Relaxed structures from a DFT study of the Σ29 (520)[001] symmetric tilt grain boundary in fcc Ir

They can include metastable forms and reference structures, such as a clean host or a free molecule. Learned potentials proposed many of the starting structures, and made any amorphous part.

One form of the boundary (Ir134), relaxed in r2SCAN:
134
Lattice="7.69 0 0 -1.9225 10.3529 0 0 0 24.7936" pbc="T T T"
Ir 0.071 1.129 0.146
Ir 3.926 1.131 0.146
Ir 1.997 5.395 0.492
Ir 5.836 5.422 0.479
Ir 0.084 9.725 0.868
Ir 3.91 9.711 0.855
Ir 0.085 3.609 1.218
Ir 3.92 3.633 1.162
Ir 1.997 7.915 1.561
Ir 5.828 7.925 1.582
Ir 2.008 1.823 1.995
Ir 5.86 1.852 1.955
Ir 0.069 6.13 2.255
Ir 3.907 6.142 2.257
Ir 0.055 0.061 2.629
Ir 3.937 0.078 2.643
Ir 2.012 4.32 2.979
Ir 5.851 4.359 2.975
Ir 0.041 8.615 3.353
Ir 3.916 8.636 3.375
Ir 3.978 2.617 3.599
Ir 0.113 2.536 3.82
Ir 5.822 6.845 4.034
Ir 1.969 6.83 4.066
Ir 6.002 0.652 4.579
Ir 0.082 5.003 4.603
Ir 3.932 5.023 4.63
Ir 1.56 0.456 4.701
Ir 1.943 9.314 5.048
Ir 3.744 1.485 5.738
Ir 5.863 3.301 5.707
Ir -0.044 7.686 5.795
Ir 3.867 7.652 5.789
Ir 1.846 3.481 6.008
Ir 5.706 9.562 6.456
Ir -0.108 5.27 6.997
Ir 3.751 5.275 7.004
Ir 1.757 1.01 7.215
Ir 5.766 0.997 7.195
Ir 5.71 7.082 7.541
Ir 1.862 7.077 7.567
Ir -0.094 2.787 7.847
Ir 3.784 2.803 7.914
Ir -0.048 8.876 8.201
Ir 3.756 8.87 8.196
Ir 1.842 4.571 8.619
Ir 5.686 4.603 8.652
Ir 3.771 0.289 8.944
Ir 7.608 0.29 8.985
Ir -0.066 6.377 9.376
Ir 3.775 6.404 9.39
Ir 1.845 2.101 9.683
Ir 5.694 2.085 9.677
Ir 1.842 8.165 10.011
Ir 5.696 8.17 10.047
Ir -0.082 3.865 10.405
Ir 3.774 3.868 10.407
Ir -0.05 9.946 10.729
Ir 3.742 9.946 10.733
Ir 1.848 5.64 11.093
Ir 5.696 5.658 11.138
Ir -0.067 1.364 11.47
Ir 3.775 1.379 11.474
Ir -0.085 7.464 11.829
Ir 3.779 7.47 11.836
Ir 1.86 3.146 12.196
Ir 5.684 3.141 12.195
Ir 1.841 9.222 12.543
Ir 5.696 9.224 12.543
Ir -0.068 4.931 12.875
Ir 3.771 4.958 12.889
Ir 1.857 0.642 13.251
Ir 5.683 0.628 13.265
Ir 1.847 6.72 13.559
Ir 5.682 6.744 13.615
Ir -0.061 2.428 13.979
Ir 3.771 2.438 13.957
Ir -0.093 8.501 14.352
Ir 3.76 8.53 14.391
Ir 1.86 4.211 14.654
Ir 5.698 4.223 14.652
Ir 1.83 10.275 15.04
Ir 5.712 10.292 15.026
Ir -0.084 5.994 15.372
Ir 3.755 6.033 15.376
Ir 5.726 1.738 15.75
Ir 1.851 1.717 15.771
Ir 1.79 7.736 15.996
Ir 5.655 7.817 16.217
Ir -0.054 3.508 16.431
Ir 3.798 3.522 16.462
Ir 1.835 5.33 17.027
Ir 5.686 5.35 17
Ir -0.235 9.701 16.975
Ir 4.208 9.897 17.098
Ir 3.824 1.039 17.445
Ir -0.096 7.052 18.103
Ir 2.023 8.868 18.134
Ir 1.9 2.701 18.186
Ir 5.811 2.667 18.192
Ir 3.922 6.872 18.404
Ir 0.062 0.791 18.853
Ir 2.017 5.078 19.401
Ir 5.875 5.083 19.393
Ir 4.01 9.343 19.611
Ir 0.001 9.356 19.592
Ir 0.058 3.271 19.938
Ir 3.906 3.275 19.964
Ir 5.862 7.565 20.244
Ir 1.983 7.55 20.311
Ir 2.012 1.483 20.593
Ir 5.816 1.477 20.597
Ir 0.082 5.75 21.049
Ir 3.925 5.782 21.016
Ir 1.997 10.064 21.341
Ir -1.84 10.063 21.381
Ir 1.993 3.949 21.787
Ir 5.834 3.976 21.773
Ir 0.073 8.268 22.074
Ir 3.922 8.252 22.08
Ir 0.072 2.183 22.444
Ir 3.925 2.188 22.408
Ir 1.994 6.485 22.803
Ir 5.85 6.488 22.802
Ir 2.026 0.407 23.13
Ir 5.818 0.407 23.126
Ir 0.071 4.695 23.535
Ir 3.92 4.713 23.49
Ir 1.993 8.974 23.871
Ir 5.835 8.989 23.867
Ir 1.989 2.883 24.233
Ir 5.853 2.889 24.226
Ir 0.083 7.212 24.592
Ir 3.908 7.207 24.593

One form of the boundary (Ir72), relaxed in r2SCAN:
72
Lattice="3.845 0 0 1.9225 10.3529 0 0 0 26.5445" pbc="T T T"
Ir 3.845 1.709 0.439
Ir 1.922 6.011 0.725
Ir 3.845 10.256 1.136
Ir 3.845 4.194 1.561
Ir 1.922 8.482 1.796
Ir 1.922 2.378 2.159
Ir 3.845 6.721 2.339
Ir 3.845 0.636 2.937
Ir 3.845 9.101 3.497
Ir 1.922 4.523 3.598
Ir 3.845 6.086 4.619
Ir 1.922 1.769 4.689
Ir 1.922 8.003 5.115
Ir 3.845 3.605 5.385
Ir 3.845 9.736 5.912
Ir 1.922 5.427 6.18
Ir 3.845 1.163 6.471
Ir 3.845 7.238 6.929
Ir 1.922 2.936 7.185
Ir 1.922 9.014 7.607
Ir 3.845 4.7 7.96
Ir 1.922 0.462 8.318
Ir 1.922 6.501 8.694
Ir 3.845 2.225 9.006
Ir 3.845 8.295 9.404
Ir 1.922 4.012 9.75
Ir 1.922 10.076 10.096
Ir 3.845 5.791 10.431
Ir 1.922 1.492 10.782
Ir 1.922 7.571 11.216
Ir 3.845 3.282 11.484
Ir 3.845 9.35 11.909
Ir 1.922 5.087 12.261
Ir 3.845 0.789 12.58
Ir 3.845 6.84 12.981
Ir 1.922 2.569 13.221
Ir 1.922 8.644 13.711
Ir 3.845 4.342 13.997
Ir 1.922 0.097 14.408
Ir 1.922 6.159 14.833
Ir 3.845 1.871 15.068
Ir 3.845 7.975 15.431
Ir 1.922 3.632 15.611
Ir 1.922 9.717 16.209
Ir 1.922 1.252 16.769
Ir 3.845 5.83 16.87
Ir 1.922 4.267 17.891
Ir 3.845 8.584 17.961
Ir 3.845 2.35 18.387
Ir 1.922 6.748 18.658
Ir 1.922 0.617 19.185
Ir 3.845 4.925 19.453
Ir 1.922 9.19 19.743
Ir 1.922 3.115 20.201
Ir 3.845 7.417 20.457
Ir 3.845 1.339 20.879
Ir 1.922 5.653 21.232
Ir 3.845 9.891 21.59
Ir 3.845 3.851 21.966
Ir 1.922 8.128 22.278
Ir 1.922 2.058 22.676
Ir 3.845 6.341 23.022
Ir 3.845 0.277 23.369
Ir 1.922 4.562 23.703
Ir 3.845 8.861 24.054
Ir 3.845 2.782 24.488
Ir 1.922 7.07 24.756
Ir 1.922 1.003 25.181
Ir 3.845 5.266 25.533
Ir 1.922 9.564 25.852
Ir 1.922 3.513 26.253
Ir 3.845 7.784 26.494

One form of the boundary (Ir132), relaxed in r2SCAN:
132
Lattice="7.69 0 0 1.9225 10.3529 0 0 0 24.4537" pbc="T T T"
Ir 0.964 0.37 0.242
Ir 4.804 0.36 0.237
Ir 2.885 4.66 0.646
Ir 6.729 4.66 0.646
Ir 4.81 8.907 0.982
Ir 8.648 8.905 0.995
Ir 4.804 2.875 1.32
Ir 0.964 2.882 1.354
Ir 2.886 7.144 1.741
Ir 6.727 7.132 1.734
Ir 2.883 1.098 1.978
Ir 6.73 1.101 1.981
Ir 4.806 5.376 2.475
Ir 8.653 5.369 2.454
Ir 2.89 9.634 2.722
Ir 6.723 9.645 2.723
Ir 2.874 3.592 3.156
Ir 6.738 3.591 3.156
Ir 4.812 7.821 3.57
Ir 8.648 7.824 3.551
Ir 0.962 1.77 3.766
Ir 4.806 1.786 3.8
Ir 2.848 6.043 4.234
Ir 6.763 6.046 4.233
Ir 4.801 10.308 4.311
Ir 8.656 10.296 4.304
Ir 4.806 4.263 4.926
Ir 2.885 2.44 5.493
Ir 6.729 2.44 5.493
Ir 2.883 8.555 5.486
Ir 6.728 8.555 5.5
Ir 0.961 4.263 6.059
Ir 4.811 10.296 6.682
Ir 8.646 10.308 6.675
Ir 2.918 6.046 6.752
Ir 6.693 6.043 6.752
Ir 0.961 1.786 7.186
Ir 4.807 1.77 7.22
Ir 4.803 7.824 7.434
Ir 8.657 7.821 7.416
Ir 2.893 3.591 7.829
Ir 6.719 3.592 7.829
Ir 2.878 9.645 8.262
Ir 6.735 9.634 8.264
Ir 4.808 5.369 8.531
Ir 8.651 5.376 8.51
Ir 2.885 1.101 9.004
Ir 6.728 1.098 9.007
Ir 6.731 7.144 9.244
Ir 2.882 7.132 9.252
Ir 4.809 2.882 9.631
Ir 0.959 2.875 9.665
Ir 4.803 8.905 9.991
Ir 8.655 8.907 10.004
Ir 2.884 4.66 10.34
Ir 6.73 4.66 10.339
Ir 0.959 0.36 10.749
Ir 4.809 0.37 10.744
Ir 4.807 6.425 11.06
Ir 8.65 6.426 11.063
Ir 2.874 2.171 11.434
Ir 6.738 2.171 11.436
Ir 2.893 8.182 11.779
Ir 6.72 8.182 11.776
Ir 4.808 3.927 12.15
Ir 0.96 3.928 12.153
Ir 4.808 9.993 12.464
Ir 8.649 9.983 12.469
Ir 2.884 5.693 12.873
Ir 6.727 5.693 12.873
Ir 0.965 1.448 13.221
Ir 4.802 1.446 13.209
Ir 4.808 7.478 13.547
Ir 8.649 7.471 13.581
Ir 2.885 3.221 13.961
Ir 6.727 3.209 13.968
Ir 2.883 9.252 14.208
Ir 6.729 9.255 14.205
Ir 0.96 4.984 14.681
Ir 4.806 4.977 14.702
Ir 6.722 0.719 14.949
Ir 2.89 0.708 14.95
Ir 2.874 6.762 15.383
Ir 6.739 6.761 15.383
Ir 0.964 2.529 15.778
Ir 4.8 2.532 15.797
Ir 4.807 8.567 16.027
Ir 8.651 8.583 15.993
Ir 4.812 0.045 16.538
Ir 0.956 0.057 16.531
Ir 2.849 4.307 16.46
Ir 6.764 4.31 16.46
Ir 4.807 6.09 17.153
Ir 2.884 1.797 17.727
Ir 6.729 1.797 17.713
Ir 2.883 7.913 17.719
Ir 6.728 7.913 17.72
Ir 8.652 6.09 18.286
Ir 0.967 0.045 18.901
Ir 4.801 0.057 18.908
Ir 2.919 4.31 18.979
Ir 6.694 4.307 18.979
Ir 4.806 8.583 19.447
Ir 8.651 8.567 19.413
Ir 0.955 2.532 19.642
Ir 4.809 2.529 19.661
Ir 2.894 6.761 20.056
Ir 6.719 6.762 20.056
Ir 2.877 0.719 20.491
Ir 6.735 0.708 20.489
Ir 0.961 4.977 20.737
Ir 4.805 4.984 20.758
Ir 2.884 9.255 21.234
Ir 6.728 9.252 21.231
Ir 2.882 3.209 21.471
Ir 6.73 3.221 21.479
Ir 4.804 7.471 21.858
Ir 8.653 7.478 21.892
Ir 0.957 1.446 22.231
Ir 4.81 1.448 22.218
Ir 2.882 5.693 22.566
Ir 6.729 5.693 22.567
Ir 4.804 9.983 22.971
Ir 8.653 9.993 22.975
Ir 0.963 3.927 23.289
Ir 4.805 3.928 23.287
Ir 2.875 8.182 23.663
Ir 6.738 8.182 23.661
Ir 2.893 2.171 24.003
Ir 6.719 2.171 24.006
Ir 4.805 6.426 24.377
Ir 8.652 6.425 24.38

One form of the boundary (Ir68), relaxed in r2SCAN:
68
Lattice="3.845 0 0 1.9225 10.3529 0 0 0 25.1979" pbc="T T T"
Ir 2.884 0.176 0.19
Ir 0.961 4.464 0.529
Ir 2.884 8.766 0.849
Ir 2.884 2.675 1.269
Ir 4.806 6.968 1.579
Ir 0.961 0.908 2.002
Ir 2.884 5.17 2.301
Ir 4.806 9.477 2.678
Ir 0.961 3.399 3.094
Ir 2.884 7.692 3.27
Ir 2.884 1.601 3.826
Ir 4.806 5.901 4.057
Ir 2.884 10.076 4.382
Ir 2.884 4.132 4.771
Ir 0.961 2.493 5.596
Ir 2.884 6.746 5.591
Ir 4.806 8.757 5.96
Ir 0.961 0.163 6.825
Ir 4.806 6.265 7.186
Ir 2.884 1.985 7.393
Ir 2.884 8.014 7.807
Ir 0.961 3.772 8.079
Ir 4.806 9.82 8.489
Ir 2.884 5.511 8.876
Ir 0.961 1.27 9.219
Ir 4.806 7.331 9.598
Ir 2.884 3.047 9.857
Ir 2.884 9.113 10.311
Ir 0.961 4.822 10.622
Ir 2.884 0.524 10.968
Ir 2.884 6.609 11.375
Ir 0.961 2.34 11.682
Ir 4.806 8.386 12.082
Ir 2.884 4.105 12.415
Ir 2.884 10.177 12.789
Ir 4.806 5.889 13.128
Ir 2.884 1.587 13.448
Ir 2.884 7.678 13.868
Ir 0.961 3.385 14.178
Ir 4.806 9.445 14.601
Ir 2.884 5.183 14.9
Ir 0.961 0.876 15.277
Ir 4.806 6.954 15.693
Ir 2.884 2.661 15.869
Ir 2.884 8.752 16.425
Ir 0.961 4.452 16.656
Ir 2.884 0.277 16.981
Ir 2.884 6.22 17.37
Ir 2.884 3.607 18.19
Ir 4.806 7.86 18.195
Ir 0.961 1.596 18.559
Ir 4.806 10.19 19.424
Ir 0.961 4.088 19.785
Ir 2.884 8.368 19.992
Ir 2.884 2.339 20.406
Ir 4.806 6.581 20.678
Ir 0.961 0.533 21.088
Ir 2.884 4.842 21.475
Ir 4.806 9.083 21.818
Ir 0.961 3.022 22.197
Ir 2.884 7.306 22.456
Ir 2.884 1.24 22.91
Ir 4.806 5.531 23.221
Ir 2.884 9.829 23.567
Ir 2.884 3.743 23.974
Ir 4.806 8.013 24.281
Ir 0.961 1.967 24.68
Ir 2.884 6.248 25.014

One form of the boundary (Ir68), relaxed in r2SCAN:
68
Lattice="3.845 0 0 1.9225 10.3529 0 0 0 25.1978" pbc="T T T"
Ir 2.884 0.524 0.199
Ir 0.961 4.822 0.545
Ir 2.884 9.113 0.856
Ir 2.884 3.047 1.31
Ir 4.806 7.331 1.569
Ir 0.961 1.27 1.948
Ir 2.884 5.511 2.291
Ir 4.806 9.82 2.678
Ir 0.961 3.772 3.088
Ir 2.884 8.014 3.36
Ir 2.884 1.985 3.774
Ir 4.806 6.265 3.981
Ir 0.961 0.163 4.342
Ir 4.806 8.757 5.207
Ir 0.961 2.493 5.571
Ir 2.884 6.746 5.576
Ir 2.884 4.132 6.396
Ir 2.884 10.076 6.785
Ir 4.806 5.901 7.11
Ir 2.884 1.601 7.341
Ir 2.884 7.692 7.897
Ir 0.961 3.399 8.073
Ir 4.806 9.477 8.489
Ir 2.884 5.169 8.866
Ir 0.961 0.908 9.165
Ir 4.806 6.967 9.588
Ir 2.884 2.675 9.898
Ir 2.884 8.766 10.318
Ir 0.961 4.463 10.638
Ir 2.884 0.176 10.977
Ir 2.884 6.248 11.351
Ir 0.961 1.967 11.684
Ir 4.806 8.012 12.084
Ir 2.884 3.743 12.39
Ir 2.884 9.829 12.798
Ir 4.806 5.531 13.144
Ir 2.884 1.24 13.455
Ir 2.884 7.306 13.909
Ir 0.961 3.021 14.168
Ir 4.806 9.083 14.547
Ir 2.884 4.842 14.89
Ir 0.961 0.533 15.277
Ir 4.806 6.581 15.687
Ir 2.884 2.339 15.959
Ir 2.884 8.368 16.373
Ir 0.961 4.088 16.579
Ir 4.806 10.19 16.941
Ir 0.961 1.596 17.806
Ir 2.884 3.607 18.175
Ir 4.806 7.86 18.17
Ir 2.884 6.221 18.995
Ir 2.884 0.277 19.384
Ir 0.961 4.452 19.708
Ir 2.884 8.752 19.94
Ir 2.884 2.661 20.495
Ir 4.806 6.954 20.672
Ir 0.961 0.876 21.088
Ir 2.884 5.183 21.465
Ir 4.806 9.445 21.764
Ir 0.961 3.386 22.187
Ir 2.884 7.678 22.497
Ir 2.884 1.587 22.917
Ir 4.806 5.89 23.237
Ir 2.884 10.177 23.576
Ir 2.884 4.105 23.95
Ir 4.806 8.386 24.283
Ir 0.961 2.341 24.682
Ir 2.884 6.61 24.989

One form of the boundary (Ir138), relaxed in r2SCAN:
138
Lattice="7.69 0 0 -1.9225 10.3529 0 0 0 25.4694" pbc="T T T"
Ir 0.967 9.299 0.295
Ir 4.808 9.295 0.276
Ir 0.962 3.205 0.703
Ir 4.812 3.215 0.685
Ir -0.958 7.492 0.994
Ir 2.887 7.49 0.993
Ir 2.899 1.45 1.386
Ir 6.721 1.451 1.382
Ir 4.809 5.732 1.638
Ir 0.966 5.693 1.733
Ir -0.961 9.991 2.092
Ir 2.888 9.999 2.108
Ir 2.87 3.931 2.501
Ir 6.752 3.935 2.497
Ir 0.965 8.207 2.779
Ir 4.808 8.229 2.762
Ir 0.965 2.15 3.202
Ir 4.808 2.137 3.24
Ir -0.959 6.436 3.483
Ir 2.89 6.434 3.479
Ir 2.878 0.33 3.823
Ir 6.742 0.341 3.828
Ir 4.815 4.711 4.035
Ir 0.968 4.56 4.385
Ir -0.957 8.948 4.572
Ir 2.883 8.948 4.565
Ir 2.733 2.585 5.126
Ir 6.875 2.602 5.118
Ir 0.967 7.061 5.111
Ir 4.807 7.107 5.114
Ir 4.798 3.829 6.23
Ir 0.958 9.89 6.281
Ir 4.802 9.899 6.279
Ir -0.9 5.698 6.508
Ir 2.822 5.708 6.527
Ir 0.958 1.437 6.908
Ir 4.797 1.362 6.893
Ir 0.957 7.503 7.5
Ir 4.798 7.496 7.486
Ir 2.791 3.23 7.664
Ir 6.812 3.231 7.661
Ir -0.973 9.295 8.025
Ir 2.885 9.286 8.041
Ir 0.954 4.997 8.378
Ir 4.806 5.044 8.441
Ir 2.884 0.717 8.692
Ir 6.719 0.723 8.692
Ir -0.965 6.807 9.139
Ir 2.878 6.781 9.148
Ir 0.954 2.488 9.443
Ir 4.804 2.506 9.454
Ir 0.958 8.588 9.878
Ir 4.801 8.601 9.886
Ir 2.879 4.296 10.191
Ir 6.725 4.301 10.188
Ir 0.959 0.013 10.525
Ir 4.801 0.001 10.536
Ir 0.955 6.081 10.916
Ir 4.804 6.085 10.923
Ir 2.902 1.797 11.228
Ir 6.703 1.794 11.232
Ir -0.964 7.86 11.613
Ir 2.877 7.858 11.616
Ir 0.955 3.546 11.899
Ir 4.804 3.577 11.965
Ir 4.804 9.645 12.367
Ir 0.956 9.652 12.361
Ir -0.971 5.36 12.699
Ir 2.887 5.365 12.696
Ir 0.959 1.058 13.011
Ir 4.8 1.054 13.03
Ir 0.955 7.138 13.419
Ir 4.805 7.148 13.438
Ir 2.881 2.863 13.727
Ir 6.725 2.861 13.728
Ir -0.953 8.902 14.117
Ir 2.869 8.903 14.121
Ir 0.959 4.621 14.373
Ir 4.802 4.66 14.468
Ir 2.879 0.354 14.843
Ir 6.728 0.362 14.827
Ir -0.985 6.418 15.231
Ir 2.897 6.422 15.236
Ir 0.96 2.124 15.497
Ir 4.803 2.146 15.514
Ir 4.803 8.203 15.936
Ir 0.96 8.216 15.975
Ir 2.877 3.919 16.213
Ir 6.726 3.917 16.217
Ir -0.974 10.012 16.562
Ir 2.89 10.023 16.557
Ir 0.952 5.642 16.77
Ir 4.8 5.793 17.119
Ir 2.885 1.405 17.299
Ir 6.724 1.405 17.307
Ir 0.961 3.246 17.849
Ir 4.8 3.292 17.846
Ir -1.107 7.751 17.853
Ir 3.035 7.768 17.861
Ir 0.965 0.454 19.013
Ir 4.81 0.463 19.015
Ir 0.969 6.524 18.965
Ir 6.668 4.655 19.243
Ir 2.945 4.645 19.262
Ir 4.81 8.916 19.643
Ir 0.971 8.991 19.628
Ir 0.969 2.857 20.221
Ir 4.81 2.85 20.235
Ir -1.044 7.122 20.396
Ir 2.976 7.123 20.399
Ir 2.883 1.067 20.775
Ir 6.74 1.058 20.759
Ir 4.814 5.356 21.112
Ir 0.961 5.309 21.176
Ir -0.951 9.63 21.427
Ir 2.883 9.636 21.426
Ir 6.733 3.546 21.874
Ir 2.89 3.572 21.883
Ir 0.964 7.847 22.188
Ir 4.813 7.864 22.178
Ir 0.966 1.752 22.621
Ir 4.809 1.765 22.613
Ir -0.958 6.052 22.922
Ir 2.888 6.056 22.926
Ir 2.889 -0.001 23.271
Ir 4.809 10.34 23.26
Ir 0.964 4.268 23.657
Ir 4.813 4.272 23.65
Ir -0.935 8.559 23.966
Ir 2.865 8.556 23.962
Ir 6.731 2.493 24.348
Ir 2.891 2.495 24.35
Ir 4.812 6.806 24.633
Ir 0.964 6.776 24.7
Ir 0.963 0.708 25.102
Ir 4.812 0.7 25.095
Ir 2.88 4.988 25.431
Ir 6.739 4.992 25.434

The cleaved cell (Ir72), relaxed in r2SCAN:
72
Lattice="3.845 0 0 1.9225 10.3529 0 0 0 39.5445" pbc="T T F"
Ir 3.847 6.17 7.068
Ir 1.924 1.868 7.401
Ir 1.924 7.889 7.711
Ir 3.847 3.641 8.013
Ir 3.847 9.717 8.336
Ir 1.924 5.395 8.603
Ir 3.847 1.144 8.978
Ir 3.847 7.257 9.412
Ir 1.924 2.978 9.747
Ir 1.924 9.041 10.107
Ir 3.847 4.745 10.485
Ir 1.924 0.438 10.78
Ir 1.924 6.504 11.166
Ir 3.847 2.233 11.515
Ir 3.847 8.299 11.887
Ir 1.924 4.025 12.247
Ir 1.924 10.086 12.613
Ir 3.847 5.799 12.946
Ir 1.924 1.479 13.258
Ir 1.924 7.57 13.699
Ir 3.847 3.291 13.99
Ir 3.847 9.355 14.406
Ir 1.924 5.104 14.773
Ir 3.847 0.79 15.08
Ir 3.847 6.851 15.487
Ir 1.924 2.569 15.713
Ir 1.924 8.648 16.207
Ir 3.847 4.346 16.492
Ir 1.924 0.111 16.911
Ir 1.924 6.165 17.34
Ir 3.847 1.877 17.569
Ir 3.847 7.985 17.934
Ir 1.924 3.635 18.107
Ir 1.924 9.729 18.707
Ir 1.924 1.26 19.273
Ir 3.847 5.844 19.377
Ir 1.924 4.264 20.387
Ir 3.847 8.572 20.462
Ir 3.847 2.345 20.896
Ir 1.924 6.739 21.161
Ir 1.924 0.601 21.682
Ir 3.847 4.919 21.952
Ir 1.924 9.176 22.248
Ir 1.924 3.106 22.692
Ir 3.847 7.405 22.969
Ir 3.847 1.324 23.384
Ir 1.924 5.638 23.742
Ir 3.847 9.869 24.101
Ir 3.847 3.837 24.461
Ir 1.924 8.117 24.772
Ir 1.924 2.039 25.161
Ir 3.847 6.329 25.526
Ir 3.847 0.25 25.876
Ir 1.924 4.535 26.228
Ir 3.847 8.819 26.595
Ir 3.847 2.767 26.948
Ir 1.924 7.049 27.286
Ir 1.924 0.973 27.674
Ir 3.847 5.26 28.023
Ir 1.924 9.531 28.382
Ir 1.924 3.476 28.746
Ir 3.847 7.767 29.055
Ir 3.847 1.719 29.437
Ir 1.924 6.003 29.792
Ir 3.847 10.284 30.144
Ir 3.847 4.171 30.56
Ir 1.924 8.423 30.937
Ir 1.924 2.396 31.206
Ir 3.847 6.668 31.524
Ir 3.847 0.569 31.834
Ir 1.924 4.892 32.135
Ir 3.847 9.194 32.477

The cleaved cell (Ir72), relaxed in r2SCAN:
72
Lattice="3.845 0 0 1.9225 10.3529 0 0 0 39.5445" pbc="T T F"
Ir 1.924 4.387 6.725
Ir 3.847 6.112 7.372
Ir 1.924 1.913 7.727
Ir 1.924 7.881 8.04
Ir 3.847 3.602 8.253
Ir 3.847 9.757 8.675
Ir 1.924 5.454 9.069
Ir 3.847 1.162 9.348
Ir 3.847 7.279 9.759
Ir 1.924 2.966 10.135
Ir 1.924 9.03 10.404
Ir 3.847 4.74 10.833
Ir 1.924 0.445 11.14
Ir 1.924 6.516 11.529
Ir 3.847 2.241 11.887
Ir 3.847 8.309 12.249
Ir 1.924 4.02 12.601
Ir 1.924 10.085 12.961
Ir 3.847 5.806 13.304
Ir 1.924 1.486 13.608
Ir 1.924 7.587 14.073
Ir 3.847 3.3 14.359
Ir 3.847 9.354 14.753
Ir 1.924 5.11 15.128
Ir 3.847 0.797 15.437
Ir 3.847 6.852 15.843
Ir 1.924 2.577 16.068
Ir 1.924 8.66 16.572
Ir 3.847 4.353 16.852
Ir 1.924 0.112 17.27
Ir 1.924 6.171 17.708
Ir 3.847 1.878 17.919
Ir 3.847 7.99 18.289
Ir 1.924 3.638 18.464
Ir 1.924 9.732 19.063
Ir 1.924 1.266 19.628
Ir 3.847 5.856 19.742
Ir 1.924 4.274 20.742
Ir 3.847 8.579 20.822
Ir 3.847 2.354 21.242
Ir 1.924 6.745 21.532
Ir 1.924 0.609 22.038
Ir 3.847 4.925 22.309
Ir 1.924 9.184 22.612
Ir 1.924 3.115 23.046
Ir 3.847 7.419 23.325
Ir 3.847 1.33 23.739
Ir 1.924 5.647 24.096
Ir 3.847 9.885 24.453
Ir 3.847 3.845 24.827
Ir 1.924 8.12 25.142
Ir 1.924 2.049 25.513
Ir 3.847 6.334 25.888
Ir 3.847 0.265 26.223
Ir 1.924 4.556 26.575
Ir 3.847 8.824 26.958
Ir 3.847 2.781 27.322
Ir 1.924 7.062 27.634
Ir 1.924 0.979 28.024
Ir 3.847 5.268 28.384
Ir 1.924 9.549 28.707
Ir 1.924 3.499 29.139
Ir 3.847 7.773 29.408
Ir 3.847 1.742 29.799
Ir 1.924 5.981 30.189
Ir 3.847 10.272 30.473
Ir 3.847 4.221 30.863
Ir 1.924 8.415 31.295
Ir 1.924 2.346 31.506
Ir 3.847 6.725 31.809
Ir 3.847 0.569 32.178
Ir 3.847 9.199 32.82
